Relaxed crystal structures

NaVTe2 (P-3m1), relaxed in PBE:
{"group": "P-3m1", "cell": {"a": 4.057, "c": 7.464}, "sites": [["V", "1a", 0, 0, 0], ["Na", "1b", 0, 0, 0.5], ["Te", "2d", "1/3", "2/3", 0.204]]}

V2Co3RhGa2 (P-4m2), relaxed in PBE:
{"group": "P-4m2", "cell": {"a": 4.125, "c": 5.891}, "sites": [["Rh", "1a", 0, 0, 0], ["Co", "1b", 0.5, 0.5, 0], ["Co", "1c", 0.5, 0.5, 0.5], ["Co", "1d", 0, 0, 0.5], ["V", "2g", 0, 0.5, 0.2591], ["Ga", "2g", 0, 0.5, 0.7404]]}

V2Co3RhGa2 (P42/mcm), relaxed in PBE:
{"group": "P4_2/mcm", "cell": {"a": 5.89, "c": 5.77}, "sites": [["Rh", "2b", 0, 0, 0.25], ["Co", "2d", 0.5, 0.5, 0.25], ["Co", "4e", 0, 0.5, 0.25], ["V", "4i", 0.2587, 0.2587, 0], ["Ga", "4j", 0.2584, 0.2584, 0.5]]}

V2Co3IrGa2 (P-4m2), relaxed in PBE:
{"group": "P-4m2", "cell": {"a": 4.138, "c": 5.902}, "sites": [["Ir", "1a", 0, 0, 0], ["Co", "1b", 0.5, 0.5, 0], ["Co", "1c", 0.5, 0.5, 0.5], ["Co", "1d", 0, 0, 0.5], ["V", "2g", 0, 0.5, 0.2562], ["Ga", "2g", 0, 0.5, 0.7351]]}
